Relaxed structures from a DFT study of atomic H adsorbed on Ru(0001) precovered with 5.0 H per nm²

They can include metastable forms and reference structures, such as a clean host or a free molecule. Learned potentials proposed many of the starting structures, and made any amorphous part.

A slab (H8Ru100), relaxed in rev-vdW-DF2 with the first 50 atoms held:
108
Lattice="13.5531 0 0 -6.7765 11.7373 0 0 0 22.5" pbc="T T F"
Ru 0 1.565 6
Ru 2.711 1.565 6
Ru 5.421 1.565 6
Ru 8.132 1.565 6
Ru 10.842 1.565 6
Ru -1.355 3.912 6
Ru 1.355 3.912 6
Ru 4.066 3.912 6
Ru 6.777 3.912 6
Ru 9.487 3.912 6
Ru -2.711 6.26 6
Ru 0 6.26 6
Ru 2.711 6.26 6
Ru 5.421 6.26 6
Ru 8.132 6.26 6
Ru -4.066 8.607 6
Ru -1.355 8.607 6
Ru 1.355 8.607 6
Ru 4.066 8.607 6
Ru 6.776 8.607 6
Ru -5.421 10.955 6
Ru -2.711 10.955 6
Ru 0 10.955 6
Ru 2.711 10.955 6
Ru 5.421 10.955 6
Ru 1.355 0.782 8.138
Ru 4.066 0.782 8.138
Ru 6.777 0.782 8.138
Ru 9.487 0.782 8.138
Ru 12.198 0.782 8.138
Ru 0 3.13 8.138
Ru 2.711 3.13 8.138
Ru 5.421 3.13 8.138
Ru 8.132 3.13 8.138
Ru 10.843 3.13 8.138
Ru -1.355 5.477 8.138
Ru 1.355 5.477 8.138
Ru 4.066 5.477 8.138
Ru 6.777 5.477 8.138
Ru 9.487 5.477 8.138
Ru -2.711 7.825 8.138
Ru 0 7.825 8.138
Ru 2.711 7.825 8.138
Ru 5.421 7.825 8.138
Ru 8.132 7.825 8.138
Ru -4.066 10.172 8.138
Ru -1.355 10.172 8.138
Ru 1.355 10.172 8.138
Ru 4.066 10.172 8.138
Ru 6.777 10.172 8.138
Ru 0.004 1.568 10.259
Ru 2.71 1.565 10.274
Ru 5.422 1.565 10.277
Ru 8.124 1.57 10.261
Ru 10.841 1.564 10.277
Ru -1.354 3.913 10.273
Ru 1.351 3.909 10.254
Ru 4.064 3.914 10.27
Ru 6.784 3.915 10.26
Ru 9.485 3.905 10.26
Ru -2.709 6.26 10.271
Ru 0 6.26 10.273
Ru 2.71 6.26 10.274
Ru 5.42 6.26 10.272
Ru 8.132 6.258 10.277
Ru -4.065 8.606 10.273
Ru -1.358 8.612 10.254
Ru 1.356 8.606 10.273
Ru 4.07 8.605 10.253
Ru 6.769 8.61 10.26
Ru -2.71 10.949 10.259
Ru -5.421 10.954 10.271
Ru 0 10.953 10.273
Ru 2.71 10.953 10.27
Ru 5.42 10.955 10.274
Ru 4.065 0.781 12.346
Ru 9.486 0.796 12.346
Ru 12.2 0.781 12.346
Ru 2.699 3.136 12.343
Ru 5.435 3.125 12.347
Ru 8.132 3.129 12.323
Ru 1.373 5.468 12.345
Ru 9.477 5.466 12.345
Ru -2.692 7.833 12.344
Ru -0.012 7.812 12.345
Ru 2.707 7.844 12.345
Ru 8.132 7.825 12.345
Ru 4.065 10.154 12.344
Ru 1.345 0.797 12.357
Ru 6.791 0.791 12.36
Ru 0.013 3.12 12.354
Ru 10.83 3.134 12.361
Ru -1.355 5.483 12.361
Ru 4.062 5.472 12.361
Ru 6.78 5.461 12.361
Ru 5.427 7.843 12.353
Ru -4.048 10.175 12.359
Ru -1.373 10.164 12.353
Ru 1.363 10.168 12.361
Ru 6.771 10.152 12.357
H 10.843 0.006 13.42
H 4.072 2.343 13.421
H -1.352 3.912 13.427
H 5.418 6.269 13.424
H 1.355 7.041 13.422
H 9.482 7.04 13.418
H -0.008 10.948 13.422
H -5.425 10.957 13.417

A slab (H8Ru100), relaxed in rev-vdW-DF2 with the first 50 atoms held:
108
Lattice="13.5531 0 0 -6.7765 11.7373 0 0 0 22.5" pbc="T T F"
Ru 0 1.565 6
Ru 2.711 1.565 6
Ru 5.421 1.565 6
Ru 8.132 1.565 6
Ru 10.842 1.565 6
Ru -1.355 3.912 6
Ru 1.355 3.912 6
Ru 4.066 3.912 6
Ru 6.777 3.912 6
Ru 9.487 3.912 6
Ru -2.711 6.26 6
Ru 0 6.26 6
Ru 2.711 6.26 6
Ru 5.421 6.26 6
Ru 8.132 6.26 6
Ru -4.066 8.607 6
Ru -1.355 8.607 6
Ru 1.355 8.607 6
Ru 4.066 8.607 6
Ru 6.776 8.607 6
Ru -5.421 10.955 6
Ru -2.711 10.955 6
Ru 0 10.955 6
Ru 2.711 10.955 6
Ru 5.421 10.955 6
Ru 1.355 0.782 8.138
Ru 4.066 0.782 8.138
Ru 6.777 0.782 8.138
Ru 9.487 0.782 8.138
Ru 12.198 0.782 8.138
Ru 0 3.13 8.138
Ru 2.711 3.13 8.138
Ru 5.421 3.13 8.138
Ru 8.132 3.13 8.138
Ru 10.843 3.13 8.138
Ru -1.355 5.477 8.138
Ru 1.355 5.477 8.138
Ru 4.066 5.477 8.138
Ru 6.777 5.477 8.138
Ru 9.487 5.477 8.138
Ru -2.711 7.825 8.138
Ru 0 7.825 8.138
Ru 2.711 7.825 8.138
Ru 5.421 7.825 8.138
Ru 8.132 7.825 8.138
Ru -4.066 10.172 8.138
Ru -1.355 10.172 8.138
Ru 1.355 10.172 8.138
Ru 4.066 10.172 8.138
Ru 6.777 10.172 8.138
Ru -0.005 1.563 10.256
Ru 2.711 1.562 10.274
Ru 5.42 1.564 10.251
Ru 8.13 1.559 10.271
Ru 10.848 1.563 10.256
Ru -1.354 3.912 10.282
Ru 1.356 3.913 10.271
Ru 4.068 3.915 10.273
Ru 6.777 3.911 10.278
Ru 9.487 3.912 10.278
Ru -2.708 6.255 10.255
Ru 0.004 6.259 10.269
Ru 2.711 6.266 10.254
Ru 5.416 6.255 10.263
Ru 8.131 6.264 10.262
Ru -4.066 8.602 10.268
Ru -1.356 8.607 10.274
Ru 1.357 8.602 10.263
Ru 4.065 8.607 10.275
Ru 6.779 8.607 10.273
Ru -5.419 10.96 10.264
Ru -2.709 10.956 10.279
Ru 0.005 10.958 10.271
Ru 2.707 10.958 10.271
Ru 5.422 10.957 10.274
Ru 1.34 0.799 12.348
Ru 12.198 0.792 12.329
Ru 2.716 3.127 12.335
Ru 1.376 5.48 12.347
Ru 4.043 5.483 12.347
Ru -2.707 7.819 12.349
Ru 0.005 7.834 12.332
Ru 2.702 7.824 12.33
Ru 5.426 7.819 12.35
Ru 8.128 7.829 12.334
Ru 4.076 0.805 12.352
Ru 6.758 0.794 12.35
Ru 9.501 0.797 12.35
Ru 0.019 3.104 12.351
Ru 5.407 3.109 12.351
Ru 8.136 3.106 12.356
Ru 10.841 3.097 12.355
Ru -1.347 5.493 12.373
Ru 6.778 5.493 12.371
Ru 9.485 5.492 12.37
Ru 1.359 10.149 12.35
Ru -4.078 10.159 12.373
Ru -1.333 10.162 12.353
Ru 4.064 10.174 12.35
Ru 6.785 10.17 12.351
H 2.685 0.008 13.41
H -2.708 4.72 13.412
H 0.026 4.705 13.413
H 5.399 4.713 13.41
H 8.131 4.718 13.421
H -2.709 9.368 13.424
H 5.42 9.39 13.427
H 1.357 11.734 13.405

A slab (H8Ru100), relaxed in rev-vdW-DF2 with the first 50 atoms held:
108
Lattice="13.5531 0 0 -6.7765 11.7373 0 0 0 22.5" pbc="T T F"
Ru 0 1.565 6
Ru 2.711 1.565 6
Ru 5.421 1.565 6
Ru 8.132 1.565 6
Ru 10.842 1.565 6
Ru -1.355 3.912 6
Ru 1.355 3.912 6
Ru 4.066 3.912 6
Ru 6.777 3.912 6
Ru 9.487 3.912 6
Ru -2.711 6.26 6
Ru 0 6.26 6
Ru 2.711 6.26 6
Ru 5.421 6.26 6
Ru 8.132 6.26 6
Ru -4.066 8.607 6
Ru -1.355 8.607 6
Ru 1.355 8.607 6
Ru 4.066 8.607 6
Ru 6.776 8.607 6
Ru -5.421 10.955 6
Ru -2.711 10.955 6
Ru 0 10.955 6
Ru 2.711 10.955 6
Ru 5.421 10.955 6
Ru 1.355 0.782 8.138
Ru 4.066 0.782 8.138
Ru 6.777 0.782 8.138
Ru 9.487 0.782 8.138
Ru 12.198 0.782 8.138
Ru 0 3.13 8.138
Ru 2.711 3.13 8.138
Ru 5.421 3.13 8.138
Ru 8.132 3.13 8.138
Ru 10.843 3.13 8.138
Ru -1.355 5.477 8.138
Ru 1.355 5.477 8.138
Ru 4.066 5.477 8.138
Ru 6.777 5.477 8.138
Ru 9.487 5.477 8.138
Ru -2.711 7.825 8.138
Ru 0 7.825 8.138
Ru 2.711 7.825 8.138
Ru 5.421 7.825 8.138
Ru 8.132 7.825 8.138
Ru -4.066 10.172 8.138
Ru -1.355 10.172 8.138
Ru 1.355 10.172 8.138
Ru 4.066 10.172 8.138
Ru 6.777 10.172 8.138
Ru 0.005 1.568 10.258
Ru 2.711 1.563 10.269
Ru 5.423 1.565 10.278
Ru 8.126 1.568 10.262
Ru 10.84 1.564 10.277
Ru -1.354 3.912 10.272
Ru 1.352 3.913 10.265
Ru 4.067 3.914 10.276
Ru 6.783 3.915 10.261
Ru 9.487 3.906 10.261
Ru -2.709 6.26 10.273
Ru -0.005 6.264 10.262
Ru 2.711 6.261 10.274
Ru 5.426 6.262 10.267
Ru 8.132 6.257 10.279
Ru -4.065 8.608 10.273
Ru -1.35 8.611 10.261
Ru 1.355 8.606 10.269
Ru 4.066 8.602 10.259
Ru 6.77 8.611 10.261
Ru -2.709 10.948 10.258
Ru -5.42 10.955 10.27
Ru 0.001 10.953 10.273
Ru 2.711 10.954 10.272
Ru 5.423 10.955 10.272
Ru 4.071 0.779 12.345
Ru 9.487 0.799 12.348
Ru 12.2 0.781 12.346
Ru 8.133 3.13 12.323
Ru 1.362 5.495 12.343
Ru 9.476 5.466 12.348
Ru -2.689 7.835 12.345
Ru 0.002 7.802 12.329
Ru 2.694 7.85 12.33
Ru 8.134 7.824 12.345
Ru 4.071 10.152 12.344
Ru 1.341 0.797 12.356
Ru 6.792 0.792 12.361
Ru 0.006 3.11 12.356
Ru 2.697 3.118 12.367
Ru 5.451 3.114 12.35
Ru 10.832 3.132 12.362
Ru -1.346 5.49 12.358
Ru 4.065 5.491 12.377
Ru 6.78 5.458 12.361
Ru 5.425 7.849 12.355
Ru -4.049 10.178 12.358
Ru -1.375 10.164 12.354
Ru 1.367 10.155 12.361
Ru 6.776 10.154 12.357
H 10.845 0.001 13.42
H 4.075 2.318 13.423
H -1.354 3.922 13.421
H 2.688 4.709 13.432
H 5.422 6.279 13.429
H -4.065 7.04 13.419
H 0.003 10.941 13.413
H -5.423 10.958 13.418

A slab (H8Ru100), relaxed in rev-vdW-DF2 with the first 50 atoms held:
108
Lattice="13.5531 0 0 -6.7765 11.7373 0 0 0 22.5" pbc="T T F"
Ru 0 1.565 6
Ru 2.711 1.565 6
Ru 5.421 1.565 6
Ru 8.132 1.565 6
Ru 10.842 1.565 6
Ru -1.355 3.912 6
Ru 1.355 3.912 6
Ru 4.066 3.912 6
Ru 6.777 3.912 6
Ru 9.487 3.912 6
Ru -2.711 6.26 6
Ru 0 6.26 6
Ru 2.711 6.26 6
Ru 5.421 6.26 6
Ru 8.132 6.26 6
Ru -4.066 8.607 6
Ru -1.355 8.607 6
Ru 1.355 8.607 6
Ru 4.066 8.607 6
Ru 6.776 8.607 6
Ru -5.421 10.955 6
Ru -2.711 10.955 6
Ru 0 10.955 6
Ru 2.711 10.955 6
Ru 5.421 10.955 6
Ru 1.355 0.782 8.138
Ru 4.066 0.782 8.138
Ru 6.777 0.782 8.138
Ru 9.487 0.782 8.138
Ru 12.198 0.782 8.138
Ru 0 3.13 8.138
Ru 2.711 3.13 8.138
Ru 5.421 3.13 8.138
Ru 8.132 3.13 8.138
Ru 10.843 3.13 8.138
Ru -1.355 5.477 8.138
Ru 1.355 5.477 8.138
Ru 4.066 5.477 8.138
Ru 6.777 5.477 8.138
Ru 9.487 5.477 8.138
Ru -2.711 7.825 8.138
Ru 0 7.825 8.138
Ru 2.711 7.825 8.138
Ru 5.421 7.825 8.138
Ru 8.132 7.825 8.138
Ru -4.066 10.172 8.138
Ru -1.355 10.172 8.138
Ru 1.355 10.172 8.138
Ru 4.066 10.172 8.138
Ru 6.777 10.172 8.138
Ru 0.003 1.564 10.253
Ru 2.705 1.566 10.261
Ru 5.418 1.562 10.262
Ru 8.131 1.566 10.266
Ru 10.847 1.566 10.269
Ru -1.353 3.909 10.27
Ru 1.354 3.913 10.278
Ru 4.069 3.912 10.274
Ru 6.777 3.908 10.268
Ru 9.486 3.913 10.27
Ru -2.713 6.263 10.271
Ru 0.004 6.26 10.281
Ru 2.709 6.264 10.26
Ru 5.421 6.261 10.28
Ru 8.135 6.259 10.264
Ru -4.068 8.609 10.26
Ru -1.357 8.602 10.269
Ru 1.36 8.606 10.259
Ru 4.062 8.604 10.26
Ru 6.775 8.606 10.279
Ru -5.42 10.956 10.273
Ru -2.705 10.959 10.264
Ru 0.001 10.955 10.282
Ru 2.712 10.953 10.282
Ru 5.418 10.96 10.271
Ru 1.358 0.79 12.329
Ru 4.042 0.794 12.346
Ru 2.715 3.116 12.332
Ru 8.148 3.14 12.333
Ru 10.822 3.143 12.335
Ru 9.492 5.456 12.334
Ru -2.719 7.829 12.35
Ru 2.707 7.827 12.328
Ru -4.057 10.177 12.346
Ru 6.775 0.798 12.374
Ru 9.493 0.797 12.375
Ru 12.215 0.792 12.351
Ru 0.004 3.111 12.352
Ru 5.421 3.123 12.351
Ru -1.368 5.468 12.375
Ru 1.386 5.473 12.356
Ru 4.04 5.473 12.352
Ru 6.79 5.466 12.376
Ru 5.396 7.84 12.355
Ru 8.145 7.819 12.374
Ru 0.013 7.854 12.353
Ru 1.357 10.14 12.357
Ru 4.085 10.145 12.353
Ru -1.367 10.156 12.353
Ru 6.777 10.193 12.351
H 5.392 0.017 13.413
H 8.133 0.02 13.416
H 10.868 0.01 13.415
H 0 4.67 13.416
H 5.421 4.676 13.421
H 6.795 7.028 13.419
H -1.369 7.053 13.415
H -5.395 9.402 13.424

A slab (H9Ru100), relaxed in rev-vdW-DF2 with the first 50 atoms held:
109
Lattice="13.5531 0 0 -6.7765 11.7373 0 0 0 20" pbc="T T F"
Ru 0 1.565 6
Ru 2.711 1.565 6
Ru 5.421 1.565 6
Ru 8.132 1.565 6
Ru 10.842 1.565 6
Ru -1.355 3.912 6
Ru 1.355 3.912 6
Ru 4.066 3.912 6
Ru 6.777 3.912 6
Ru 9.487 3.912 6
Ru -2.711 6.26 6
Ru 0 6.26 6
Ru 2.711 6.26 6
Ru 5.421 6.26 6
Ru 8.132 6.26 6
Ru -4.066 8.607 6
Ru -1.355 8.607 6
Ru 1.355 8.607 6
Ru 4.066 8.607 6
Ru 6.776 8.607 6
Ru -5.421 10.955 6
Ru -2.711 10.955 6
Ru 0 10.955 6
Ru 2.711 10.955 6
Ru 5.421 10.955 6
Ru 1.355 0.782 8.138
Ru 4.066 0.782 8.138
Ru 6.777 0.782 8.138
Ru 9.487 0.782 8.138
Ru 12.198 0.782 8.138
Ru 0 3.13 8.138
Ru 2.711 3.13 8.138
Ru 5.421 3.13 8.138
Ru 8.132 3.13 8.138
Ru 10.843 3.13 8.138
Ru -1.355 5.477 8.138
Ru 1.355 5.477 8.138
Ru 4.066 5.477 8.138
Ru 6.777 5.477 8.138
Ru 9.487 5.477 8.138
Ru -2.711 7.825 8.138
Ru 0 7.825 8.138
Ru 2.711 7.825 8.138
Ru 5.421 7.825 8.138
Ru 8.132 7.825 8.138
Ru -4.066 10.172 8.138
Ru -1.355 10.172 8.138
Ru 1.355 10.172 8.138
Ru 4.066 10.172 8.138
Ru 6.777 10.172 8.138
Ru 0.004 1.563 10.253
Ru 2.71 1.565 10.274
Ru 5.422 1.559 10.256
Ru 8.125 1.57 10.258
Ru 10.844 1.565 10.272
Ru -1.354 3.912 10.274
Ru 1.354 3.912 10.274
Ru 4.063 3.914 10.27
Ru 6.777 3.913 10.276
Ru 9.489 3.914 10.272
Ru -2.716 6.258 10.254
Ru 0 6.26 10.277
Ru 2.713 6.264 10.253
Ru 5.42 6.26 10.274
Ru 8.137 6.262 10.26
Ru -4.066 8.604 10.27
Ru -1.355 8.606 10.268
Ru 1.357 8.607 10.269
Ru 4.068 8.601 10.257
Ru 6.777 8.607 10.27
Ru -5.429 10.959 10.26
Ru -2.709 10.955 10.273
Ru 0.008 10.96 10.262
Ru 2.71 10.953 10.273
Ru 5.422 10.956 10.274
Ru 6.776 0.811 12.347
Ru 9.486 0.781 12.343
Ru 12.215 0.791 12.344
Ru -0.018 3.122 12.346
Ru 5.436 3.117 12.345
Ru -1.352 5.495 12.347
Ru 1.375 5.465 12.347
Ru 4.052 5.486 12.344
Ru 6.776 5.479 12.347
Ru -2.704 7.806 12.339
Ru 2.731 7.817 12.348
Ru -4.064 10.17 12.341
Ru 4.067 10.171 12.342
Ru 1.342 0.766 12.353
Ru 4.066 0.794 12.356
Ru 2.713 3.135 12.361
Ru 8.132 3.108 12.357
Ru 10.847 3.126 12.361
Ru 9.486 5.499 12.353
Ru -0.004 7.809 12.36
Ru 5.405 7.826 12.358
Ru 8.139 7.807 12.358
Ru -1.371 10.178 12.367
Ru 1.363 10.169 12.393
Ru 6.79 10.187 12.357
H 10.842 0 13.422
H 2.693 1.567 13.427
H 9.485 3.931 13.417
H 0.002 4.692 13.419
H 5.424 4.69 13.419
H 1.381 8.587 13.425
H 6.775 8.609 13.414
H -2.717 9.389 13.435
H -0.006 10.992 13.417

A slab (H9Ru100), relaxed in rev-vdW-DF2 with the first 50 atoms held:
109
Lattice="13.5531 0 0 -6.7765 11.7373 0 0 0 20" pbc="T T F"
Ru 0 1.565 6
Ru 2.711 1.565 6
Ru 5.421 1.565 6
Ru 8.132 1.565 6
Ru 10.842 1.565 6
Ru -1.355 3.912 6
Ru 1.355 3.912 6
Ru 4.066 3.912 6
Ru 6.777 3.912 6
Ru 9.487 3.912 6
Ru -2.711 6.26 6
Ru 0 6.26 6
Ru 2.711 6.26 6
Ru 5.421 6.26 6
Ru 8.132 6.26 6
Ru -4.066 8.607 6
Ru -1.355 8.607 6
Ru 1.355 8.607 6
Ru 4.066 8.607 6
Ru 6.776 8.607 6
Ru -5.421 10.955 6
Ru -2.711 10.955 6
Ru 0 10.955 6
Ru 2.711 10.955 6
Ru 5.421 10.955 6
Ru 1.355 0.782 8.138
Ru 4.066 0.782 8.138
Ru 6.777 0.782 8.138
Ru 9.487 0.782 8.138
Ru 12.198 0.782 8.138
Ru 0 3.13 8.138
Ru 2.711 3.13 8.138
Ru 5.421 3.13 8.138
Ru 8.132 3.13 8.138
Ru 10.843 3.13 8.138
Ru -1.355 5.477 8.138
Ru 1.355 5.477 8.138
Ru 4.066 5.477 8.138
Ru 6.777 5.477 8.138
Ru 9.487 5.477 8.138
Ru -2.711 7.825 8.138
Ru 0 7.825 8.138
Ru 2.711 7.825 8.138
Ru 5.421 7.825 8.138
Ru 8.132 7.825 8.138
Ru -4.066 10.172 8.138
Ru -1.355 10.172 8.138
Ru 1.355 10.172 8.138
Ru 4.066 10.172 8.138
Ru 6.777 10.172 8.138
Ru 0.003 1.56 10.254
Ru 2.715 1.565 10.27
Ru 5.421 1.57 10.254
Ru 8.127 1.561 10.263
Ru 10.842 1.567 10.262
Ru -1.355 3.907 10.269
Ru 1.355 3.91 10.27
Ru 4.068 3.908 10.264
Ru 6.777 3.911 10.275
Ru 9.488 3.911 10.273
Ru -2.707 6.264 10.264
Ru 0.001 6.26 10.282
Ru 2.715 6.261 10.278
Ru 5.418 6.263 10.271
Ru 8.133 6.262 10.274
Ru -4.072 8.605 10.255
Ru -1.359 8.606 10.268
Ru 1.354 8.603 10.26
Ru 4.069 8.603 10.261
Ru 6.783 8.605 10.255
Ru -5.42 10.955 10.283
Ru -2.71 10.955 10.272
Ru 0.002 10.956 10.273
Ru 2.712 10.953 10.278
Ru 5.421 10.953 10.28
Ru 4.087 0.786 12.349
Ru 6.754 0.787 12.347
Ru -0.003 3.124 12.347
Ru 2.72 3.143 12.333
Ru 5.413 3.127 12.33
Ru 10.838 3.133 12.334
Ru -2.727 7.839 12.346
Ru 5.441 7.838 12.347
Ru 8.133 7.833 12.328
Ru -1.348 10.171 12.334
Ru 1.364 0.798 12.373
Ru 9.49 0.797 12.371
Ru 12.197 0.797 12.369
Ru 8.137 3.123 12.35
Ru 1.379 5.446 12.378
Ru 4.083 5.445 12.354
Ru -1.385 5.451 12.375
Ru 6.774 5.479 12.35
Ru 9.496 5.475 12.351
Ru 2.713 7.847 12.374
Ru -0.008 7.862 12.375
Ru -4.046 10.146 12.352
Ru 4.064 10.148 12.356
Ru 6.775 10.139 12.355
Ru 1.34 10.162 12.353
H 0.004 0.023 13.412
H 2.735 0.01 13.413
H 8.11 0.023 13.414
H 10.845 0.022 13.419
H 0.001 4.652 13.429
H 8.131 4.697 13.426
H 4.093 7.049 13.405
H -1.399 7.056 13.411
H 1.37 7.071 13.41

A slab (H9Ru100), relaxed in rev-vdW-DF2 with the first 50 atoms held:
109
Lattice="13.5531 0 0 -6.7765 11.7373 0 0 0 20" pbc="T T F"
Ru 0 1.565 6
Ru 2.711 1.565 6
Ru 5.421 1.565 6
Ru 8.132 1.565 6
Ru 10.842 1.565 6
Ru -1.355 3.912 6
Ru 1.355 3.912 6
Ru 4.066 3.912 6
Ru 6.777 3.912 6
Ru 9.487 3.912 6
Ru -2.711 6.26 6
Ru 0 6.26 6
Ru 2.711 6.26 6
Ru 5.421 6.26 6
Ru 8.132 6.26 6
Ru -4.066 8.607 6
Ru -1.355 8.607 6
Ru 1.355 8.607 6
Ru 4.066 8.607 6
Ru 6.776 8.607 6
Ru -5.421 10.955 6
Ru -2.711 10.955 6
Ru 0 10.955 6
Ru 2.711 10.955 6
Ru 5.421 10.955 6
Ru 1.355 0.782 8.138
Ru 4.066 0.782 8.138
Ru 6.777 0.782 8.138
Ru 9.487 0.782 8.138
Ru 12.198 0.782 8.138
Ru 0 3.13 8.138
Ru 2.711 3.13 8.138
Ru 5.421 3.13 8.138
Ru 8.132 3.13 8.138
Ru 10.843 3.13 8.138
Ru -1.355 5.477 8.138
Ru 1.355 5.477 8.138
Ru 4.066 5.477 8.138
Ru 6.777 5.477 8.138
Ru 9.487 5.477 8.138
Ru -2.711 7.825 8.138
Ru 0 7.825 8.138
Ru 2.711 7.825 8.138
Ru 5.421 7.825 8.138
Ru 8.132 7.825 8.138
Ru -4.066 10.172 8.138
Ru -1.355 10.172 8.138
Ru 1.355 10.172 8.138
Ru 4.066 10.172 8.138
Ru 6.777 10.172 8.138
Ru 0 1.557 10.258
Ru 2.703 1.568 10.258
Ru 5.421 1.567 10.27
Ru 8.138 1.567 10.257
Ru 10.845 1.565 10.274
Ru -1.358 3.915 10.271
Ru 1.356 3.912 10.273
Ru 4.065 3.913 10.27
Ru 6.779 3.912 10.272
Ru 9.488 3.908 10.257
Ru -2.714 6.263 10.269
Ru -0.003 6.262 10.273
Ru 2.716 6.262 10.262
Ru 5.42 6.255 10.258
Ru 8.133 6.262 10.278
Ru -4.064 8.608 10.272
Ru -1.351 8.604 10.253
Ru 1.354 8.607 10.271
Ru 4.066 8.606 10.27
Ru 6.773 8.61 10.265
Ru -5.415 10.957 10.263
Ru -2.71 10.953 10.276
Ru 0 10.954 10.274
Ru 2.704 10.957 10.261
Ru 5.421 10.956 10.272
Ru 1.355 0.804 12.349
Ru 4.068 0.787 12.343
Ru 6.798 0.773 12.343
Ru 0.018 3.119 12.343
Ru 8.134 3.128 12.348
Ru -1.356 5.477 12.347
Ru 1.354 5.478 12.345
Ru 9.507 5.463 12.347
Ru -2.695 7.838 12.344
Ru 5.425 7.799 12.34
Ru 8.129 7.813 12.348
Ru -1.373 10.166 12.346
Ru 4.069 10.17 12.342
Ru 9.471 0.77 12.351
Ru 12.199 0.793 12.358
Ru 2.703 3.106 12.354
Ru 5.422 3.125 12.393
Ru 10.829 3.144 12.355
Ru 4.052 5.509 12.352
Ru 6.781 5.498 12.359
Ru -0.01 7.826 12.357
Ru 2.717 7.809 12.359
Ru -4.058 10.166 12.362
Ru 1.37 10.187 12.357
Ru 6.776 10.174 12.37
H 5.42 -0.001 13.421
H 10.826 1.575 13.42
H 4.041 3.919 13.409
H 6.796 3.902 13.428
H 0.006 4.688 13.428
H -4.055 7.035 13.418
H 1.351 8.614 13.418
H 5.419 9.382 13.428
H -5.427 10.969 13.425

A slab (H9Ru100), relaxed in rev-vdW-DF2 with the first 50 atoms held:
109
Lattice="13.5531 0 0 -6.7765 11.7373 0 0 0 20" pbc="T T F"
Ru 0 1.565 6
Ru 2.711 1.565 6
Ru 5.421 1.565 6
Ru 8.132 1.565 6
Ru 10.842 1.565 6
Ru -1.355 3.912 6
Ru 1.355 3.912 6
Ru 4.066 3.912 6
Ru 6.777 3.912 6
Ru 9.487 3.912 6
Ru -2.711 6.26 6
Ru 0 6.26 6
Ru 2.711 6.26 6
Ru 5.421 6.26 6
Ru 8.132 6.26 6
Ru -4.066 8.607 6
Ru -1.355 8.607 6
Ru 1.355 8.607 6
Ru 4.066 8.607 6
Ru 6.776 8.607 6
Ru -5.421 10.955 6
Ru -2.711 10.955 6
Ru 0 10.955 6
Ru 2.711 10.955 6
Ru 5.421 10.955 6
Ru 1.355 0.782 8.138
Ru 4.066 0.782 8.138
Ru 6.777 0.782 8.138
Ru 9.487 0.782 8.138
Ru 12.198 0.782 8.138
Ru 0 3.13 8.138
Ru 2.711 3.13 8.138
Ru 5.421 3.13 8.138
Ru 8.132 3.13 8.138
Ru 10.843 3.13 8.138
Ru -1.355 5.477 8.138
Ru 1.355 5.477 8.138
Ru 4.066 5.477 8.138
Ru 6.777 5.477 8.138
Ru 9.487 5.477 8.138
Ru -2.711 7.825 8.138
Ru 0 7.825 8.138
Ru 2.711 7.825 8.138
Ru 5.421 7.825 8.138
Ru 8.132 7.825 8.138
Ru -4.066 10.172 8.138
Ru -1.355 10.172 8.138
Ru 1.355 10.172 8.138
Ru 4.066 10.172 8.138
Ru 6.777 10.172 8.138
Ru 0.002 1.566 10.274
Ru 2.713 1.567 10.258
Ru 5.423 1.567 10.278
Ru 8.139 1.569 10.269
Ru 10.838 1.569 10.272
Ru -1.35 3.909 10.255
Ru 1.352 3.913 10.27
Ru 4.069 3.909 10.279
Ru 6.775 3.912 10.252
Ru 9.487 3.908 10.272
Ru -2.712 6.257 10.278
Ru -0.006 6.263 10.266
Ru 2.713 6.259 10.267
Ru 5.428 6.262 10.268
Ru 8.132 6.257 10.281
Ru -4.067 8.61 10.265
Ru -1.351 8.601 10.257
Ru 1.361 8.61 10.263
Ru 4.063 8.611 10.26
Ru 6.774 8.603 10.262
Ru -2.71 10.95 10.268
Ru -5.418 10.955 10.274
Ru 0 10.955 10.27
Ru 2.712 10.952 10.261
Ru 5.422 10.954 10.276
Ru 6.8 0.771 12.35
Ru 9.489 0.756 12.349
Ru -0.007 3.128 12.332
Ru -1.341 5.455 12.348
Ru 1.352 5.468 12.343
Ru 4.074 5.494 12.349
Ru 5.394 7.836 12.345
Ru -4.07 10.176 12.335
Ru -1.367 10.173 12.344
Ru 4.074 10.175 12.329
Ru 1.36 0.784 12.351
Ru 4.059 0.768 12.371
Ru 12.195 0.787 12.351
Ru 2.695 3.127 12.372
Ru 5.447 3.143 12.354
Ru 8.116 3.142 12.35
Ru 10.859 3.143 12.351
Ru 6.763 5.452 12.352
Ru 9.492 5.453 12.357
Ru -2.706 7.839 12.369
Ru 0.008 7.823 12.369
Ru 2.732 7.821 12.353
Ru 8.133 7.842 12.374
Ru 1.361 10.188 12.356
Ru 6.785 10.164 12.351
H 0 -0.001 13.425
H 4.044 2.332 13.414
H 9.491 2.346 13.403
H 2.688 4.708 13.426
H -4.065 7.065 13.419
H -1.334 7.052 13.427
H 6.75 7.056 13.405
H 1.376 8.616 13.424
H -1.353 11.711 13.427
